Relaxed structures from a DFT study of SiMe3(NMe2) adsorbed on Ge(100)-(2×1), with one OH and one H on each dimer, and every OH on the same side of the row

They can include metastable forms and reference structures, such as a clean host or a free molecule. Learned potentials proposed many of the starting structures, and made any amorphous part.

A slab (C5Ge56H39NO4Si), relaxed in r2SCAN+rVV10 with the first 32 atoms held:
106
Lattice="11.3135 0 0 0 11.3135 0 0 0 32" pbc="T T F"
H 3.679 0.85 5.012
H 9.329 0.845 5
H 4.81 1.982 5.005
H 10.466 1.981 5.005
H 0.845 3.673 5
H 6.507 3.678 5.011
H 1.98 4.81 5.005
H 7.639 4.811 5.005
H 3.673 6.502 5
H 9.335 6.507 5.012
H 4.809 7.638 5.005
H 10.467 7.639 5.005
H 0.85 9.335 5.012
H 6.502 9.33 5
H 1.982 10.467 5.005
H 7.637 10.466 5.005
Ge 2.828 0 5.94
Ge 8.485 0 5.94
Ge 0 2.828 5.94
Ge 5.657 2.828 5.94
Ge 2.828 5.657 5.94
Ge 8.485 5.657 5.94
Ge 0 8.485 5.94
Ge 5.657 8.485 5.94
Ge 1.414 1.414 7.354
Ge 7.071 1.414 7.354
Ge 4.243 4.243 7.354
Ge 9.899 4.243 7.354
Ge 1.414 7.071 7.354
Ge 7.071 7.071 7.354
Ge 4.243 9.899 7.354
Ge 9.899 9.899 7.354
Ge 11.29 0.018 8.761
Ge 8.492 2.801 8.76
Ge 2.81 2.852 8.762
Ge 0.033 5.643 8.757
Ge 5.633 5.675 8.762
Ge 2.84 8.454 8.759
Ge 8.466 8.509 8.761
Ge 5.683 11.307 8.76
Ge 4.262 1.439 10.1
Ge 7.051 4.226 10.097
Ge 9.922 7.086 10.084
Ge 1.4 9.881 10.091
Ge 9.885 1.405 10.246
Ge 7.075 9.911 10.245
Ge 1.427 4.254 10.253
Ge 4.227 7.057 10.253
Ge 8.53 5.62 11.396
Ge 2.87 11.274 11.405
Ge 5.628 2.863 11.533
Ge 11.297 8.5 11.509
Ge 8.476 0.003 11.732
Ge 11.307 2.832 11.668
Ge 5.653 8.484 11.667
Ge 2.83 5.652 11.754
Ge 1.506 1.323 12.875
Ge 7.172 6.979 12.864
Ge 6.989 1.494 13.037
Ge 9.839 4.307 12.997
Ge 1.33 7.144 13.042
Ge 4.187 9.96 13.002
Ge 9.938 9.837 13.093
Ge 4.294 4.199 13.157
Ge 0.588 10.823 14.207
Ge 5.136 0.501 14.284
Ge 3.302 2.219 14.257
Ge 7.986 3.351 14.275
Ge 6.285 5.203 14.259
Ge 10.777 6.165 14.28
Ge 8.957 7.899 14.25
Ge 2.323 9.01 14.271
H 5.479 0.118 15.733
H 8.383 3.003 15.722
H 11.108 5.772 15.727
H 2.687 8.706 15.734
O 0.405 0.294 15.838
O 6.225 6.058 15.826
O 2.629 2.448 15.914
O 8.337 8.216 15.901
H 1.897 1.823 16.045
H 3.462 6.13 15.959
H 7.618 7.578 16.062
H 2.594 4.684 16.518
H 0.014 11.021 16.494
H 5.892 5.522 16.62
C 2.9 5.696 16.791
H 1.992 6.293 16.924
H 6.108 3.011 17.246
H 4.344 3.205 17.195
C 5.237 3.394 17.791
N 5.401 4.825 18.049
H 5.082 7.894 17.956
Si 3.918 5.744 18.349
H 7.453 4.635 18.439
H 5.152 2.817 18.722
C 4.42 7.498 18.73
H 3.53 8.132 18.754
C 6.562 5.073 18.9
H 6.734 6.143 19.008
H 2.649 3.974 19.539
H 4.918 7.602 19.696
C 2.964 4.994 19.771
H 6.451 4.631 19.901
H 2.063 5.574 19.983
H 3.559 4.963 20.687

A slab (C5Ge56H39NO4Si), relaxed in r2SCAN+rVV10 with the first 32 atoms held:
106
Lattice="11.3135 0 0 0 11.3135 0 0 0 32" pbc="T T F"
H 3.679 0.85 5.012
H 9.329 0.845 5
H 4.81 1.982 5.005
H 10.466 1.981 5.005
H 0.845 3.673 5
H 6.507 3.678 5.011
H 1.98 4.81 5.005
H 7.639 4.811 5.005
H 3.673 6.502 5
H 9.335 6.507 5.012
H 4.809 7.638 5.005
H 10.467 7.639 5.005
H 0.85 9.335 5.012
H 6.502 9.33 5
H 1.982 10.467 5.005
H 7.637 10.466 5.005
Ge 2.828 0 5.94
Ge 8.485 0 5.94
Ge 0 2.828 5.94
Ge 5.657 2.828 5.94
Ge 2.828 5.657 5.94
Ge 8.485 5.657 5.94
Ge 0 8.485 5.94
Ge 5.657 8.485 5.94
Ge 1.414 1.414 7.354
Ge 7.071 1.414 7.354
Ge 4.243 4.243 7.354
Ge 9.899 4.243 7.354
Ge 1.414 7.071 7.354
Ge 7.071 7.071 7.354
Ge 4.243 9.899 7.354
Ge 9.899 9.899 7.354
Ge 11.29 0.018 8.761
Ge 8.492 2.801 8.76
Ge 2.81 2.852 8.762
Ge 0.034 5.643 8.757
Ge 5.632 5.675 8.763
Ge 2.84 8.453 8.759
Ge 8.466 8.509 8.761
Ge 5.683 11.307 8.76
Ge 4.262 1.439 10.099
Ge 7.05 4.226 10.097
Ge 9.922 7.086 10.084
Ge 1.4 9.88 10.09
Ge 9.885 1.406 10.246
Ge 7.074 9.91 10.245
Ge 1.426 4.254 10.253
Ge 4.227 7.057 10.253
Ge 8.53 5.62 11.396
Ge 2.869 11.273 11.403
Ge 5.627 2.863 11.533
Ge 11.298 8.499 11.508
Ge 8.476 0.004 11.731
Ge 11.307 2.832 11.667
Ge 5.652 8.484 11.668
Ge 2.829 5.652 11.754
Ge 1.506 1.322 12.873
Ge 7.17 6.978 12.865
Ge 6.989 1.494 13.037
Ge 9.839 4.307 12.997
Ge 1.33 7.144 13.042
Ge 4.185 9.96 13.002
Ge 9.937 9.836 13.09
Ge 4.294 4.199 13.159
Ge 8.957 7.899 14.248
Ge 0.587 10.823 14.205
Ge 5.134 0.501 14.283
Ge 3.3 2.219 14.256
Ge 7.987 3.35 14.275
Ge 6.285 5.201 14.263
Ge 10.776 6.165 14.278
Ge 2.322 9.01 14.271
H 5.479 0.119 15.732
H 8.383 3.002 15.722
H 11.107 5.772 15.726
H 2.686 8.706 15.735
O 0.399 0.295 15.835
O 6.229 6.054 15.832
O 2.623 2.444 15.913
H 3.448 6.114 15.932
O 8.34 8.22 15.899
H 1.889 1.82 16.04
H 7.622 7.581 16.063
H 2.571 4.682 16.511
H 11.309 11.027 16.488
H 5.889 5.522 16.624
C 2.885 5.695 16.771
H 1.982 6.3 16.895
H 4.314 3.211 17.202
H 6.077 3.008 17.258
C 5.207 3.399 17.799
H 5.085 7.891 17.888
N 5.378 4.83 18.052
Si 3.901 5.764 18.329
H 7.425 4.628 18.466
H 5.116 2.826 18.733
C 4.416 7.523 18.671
H 3.532 8.166 18.676
C 6.531 5.072 18.915
H 6.709 6.142 19.024
H 2.62 4.031 19.559
H 4.914 7.646 19.635
C 2.937 5.056 19.766
H 6.405 4.632 19.915
H 2.036 5.644 19.958
H 3.527 5.048 20.686

A slab (C5Ge56H39NO4Si), relaxed in r2SCAN+rVV10 with the first 32 atoms held:
106
Lattice="11.3135 0 0 0 11.3135 0 0 0 32" pbc="T T F"
H 3.679 0.85 5.012
H 9.329 0.845 5
H 4.81 1.982 5.005
H 10.466 1.981 5.005
H 0.845 3.673 5
H 6.507 3.678 5.011
H 1.98 4.81 5.005
H 7.639 4.811 5.005
H 3.673 6.502 5
H 9.335 6.507 5.012
H 4.809 7.638 5.005
H 10.467 7.639 5.005
H 0.85 9.335 5.012
H 6.502 9.33 5
H 1.982 10.467 5.005
H 7.637 10.466 5.005
Ge 2.828 0 5.94
Ge 8.485 0 5.94
Ge 0 2.828 5.94
Ge 5.657 2.828 5.94
Ge 2.828 5.657 5.94
Ge 8.485 5.657 5.94
Ge 0 8.485 5.94
Ge 5.657 8.485 5.94
Ge 1.414 1.414 7.354
Ge 7.071 1.414 7.354
Ge 4.243 4.243 7.354
Ge 9.899 4.243 7.354
Ge 1.414 7.071 7.354
Ge 7.071 7.071 7.354
Ge 4.243 9.899 7.354
Ge 9.899 9.899 7.354
Ge 11.289 0.019 8.761
Ge 8.492 2.801 8.76
Ge 2.811 2.853 8.762
Ge 0.033 5.644 8.757
Ge 5.634 5.675 8.763
Ge 2.842 8.453 8.759
Ge 8.465 8.509 8.76
Ge 5.683 11.307 8.761
Ge 4.264 1.441 10.1
Ge 7.053 4.227 10.098
Ge 9.919 7.086 10.083
Ge 1.401 9.881 10.087
Ge 9.884 1.406 10.246
Ge 7.073 9.909 10.247
Ge 1.427 4.255 10.252
Ge 4.231 7.058 10.253
Ge 8.531 5.62 11.4
Ge 2.87 11.273 11.401
Ge 5.633 2.863 11.534
Ge 11.295 8.503 11.503
Ge 8.473 0.004 11.73
Ge 11.306 2.836 11.665
Ge 5.656 8.48 11.674
Ge 2.833 5.654 11.753
Ge 1.503 1.324 12.865
Ge 7.169 6.968 12.876
Ge 6.992 1.497 13.041
Ge 9.839 4.306 13.001
Ge 1.328 7.147 13.033
Ge 4.187 9.961 13.001
Ge 9.933 9.835 13.088
Ge 4.296 4.197 13.159
Ge 3.297 2.215 14.25
Ge 0.579 10.83 14.197
Ge 5.136 0.5 14.283
Ge 7.99 3.349 14.285
Ge 6.278 5.195 14.284
Ge 10.783 6.165 14.279
Ge 8.959 7.898 14.252
Ge 2.312 9.02 14.259
H 5.475 0.112 15.731
H 8.405 2.99 15.72
H 11.139 5.777 15.724
H 2.654 8.718 15.728
O 0.401 0.301 15.828
H 3.267 6.268 15.789
O 2.618 2.456 15.904
O 6.252 6.035 15.859
O 8.35 8.234 15.902
H 1.887 1.83 16.036
H 7.637 7.596 16.084
H 2.977 4.619 16.387
H 5.512 5.817 16.512
H 0 11.035 16.484
C 3.105 5.66 16.688
H 4.842 2.854 16.79
H 2.164 5.996 17.147
H 6.41 3.511 17.312
H 4.421 7.868 17.265
N 4.237 5.806 17.603
C 5.441 3.142 17.656
C 4.325 7.174 18.107
H 5.612 2.234 18.241
H 2.336 3.37 18.556
Si 4.564 4.436 18.67
H 5.202 7.295 18.741
H 3.432 7.465 18.679
C 2.968 3.755 19.359
H 6.597 5.48 19.645
H 2.404 4.517 19.903
H 3.163 2.931 20.049
C 5.684 5.028 20.039
H 5.982 4.174 20.654
H 5.2 5.753 20.697

A slab (C5Ge56H39NO4Si), relaxed in r2SCAN+rVV10 with the first 32 atoms held:
106
Lattice="11.3135 0 0 0 11.3135 0 0 0 32" pbc="T T F"
H 3.679 0.85 5.012
H 9.329 0.845 5
H 4.81 1.982 5.005
H 10.466 1.981 5.005
H 0.845 3.673 5
H 6.507 3.678 5.011
H 1.98 4.81 5.005
H 7.639 4.811 5.005
H 3.673 6.502 5
H 9.335 6.507 5.012
H 4.809 7.638 5.005
H 10.467 7.639 5.005
H 0.85 9.335 5.012
H 6.502 9.33 5
H 1.982 10.467 5.005
H 7.637 10.466 5.005
Ge 2.828 0 5.94
Ge 8.485 0 5.94
Ge 0 2.828 5.94
Ge 5.657 2.828 5.94
Ge 2.828 5.657 5.94
Ge 8.485 5.657 5.94
Ge 0 8.485 5.94
Ge 5.657 8.485 5.94
Ge 1.414 1.414 7.354
Ge 7.071 1.414 7.354
Ge 4.243 4.243 7.354
Ge 9.899 4.243 7.354
Ge 1.414 7.071 7.354
Ge 7.071 7.071 7.354
Ge 4.243 9.899 7.354
Ge 9.899 9.899 7.354
Ge 11.29 0.02 8.759
Ge 8.498 2.804 8.761
Ge 2.808 2.852 8.759
Ge 0.023 5.643 8.762
Ge 5.633 5.676 8.759
Ge 2.844 8.46 8.76
Ge 8.467 8.507 8.761
Ge 5.683 11.298 8.761
Ge 4.253 1.429 10.089
Ge 7.058 4.236 10.093
Ge 9.909 7.083 10.098
Ge 1.405 9.892 10.089
Ge 9.891 1.406 10.248
Ge 1.416 4.245 10.25
Ge 4.237 7.063 10.249
Ge 7.08 9.904 10.25
Ge 8.504 5.634 11.432
Ge 2.853 11.295 11.421
Ge 5.646 2.839 11.493
Ge 11.307 8.502 11.493
Ge 11.306 2.826 11.686
Ge 2.824 5.655 11.721
Ge 5.662 8.481 11.683
Ge 8.487 11.312 11.729
Ge 1.5 1.33 12.934
Ge 7.158 6.988 12.947
Ge 6.996 1.49 13.026
Ge 9.832 4.309 13.002
Ge 1.331 7.136 13.018
Ge 4.186 9.968 12.986
Ge 4.295 4.178 13.071
Ge 9.964 9.837 13.079
Ge 6.223 5.149 14.249
Ge 0.602 10.797 14.245
Ge 5.142 0.5 14.273
Ge 3.337 2.25 14.255
Ge 7.979 3.346 14.279
Ge 10.803 6.145 14.282
Ge 9.01 7.907 14.255
Ge 2.345 8.989 14.251
H 5.492 0.118 15.72
H 8.348 2.989 15.728
H 11.17 5.777 15.735
H 2.751 8.663 15.695
O 0.398 0.184 15.903
O 2.784 2.632 15.926
O 5.947 5.826 15.901
O 8.496 8.342 15.926
H 2.427 5.975 16.139
H 2.088 2.003 16.169
H 7.772 7.766 16.203
H 5.165 5.455 16.326
H 0.099 10.834 16.536
H 0.145 8.222 16.741
H 10.872 3.508 16.881
H 9.191 5.274 17.126
C 2.64 5.992 17.212
H 3.436 6.721 17.389
H 3.012 5.002 17.489
H 1.138 3.708 17.643
C 0.076 3.927 17.756
N 11.163 5.356 17.842
C 0.541 8.189 17.761
H 1.378 8.889 17.828
C 9.76 5.684 17.974
H 9.609 6.763 17.973
Si 1.128 6.466 18.213
H 11.069 8.543 18.433
H 11.015 3.396 18.642
H 9.32 5.267 18.89
C 1.601 6.453 20.025
H 2.406 7.162 20.235
H 1.945 5.463 20.334
H 0.75 6.719 20.657
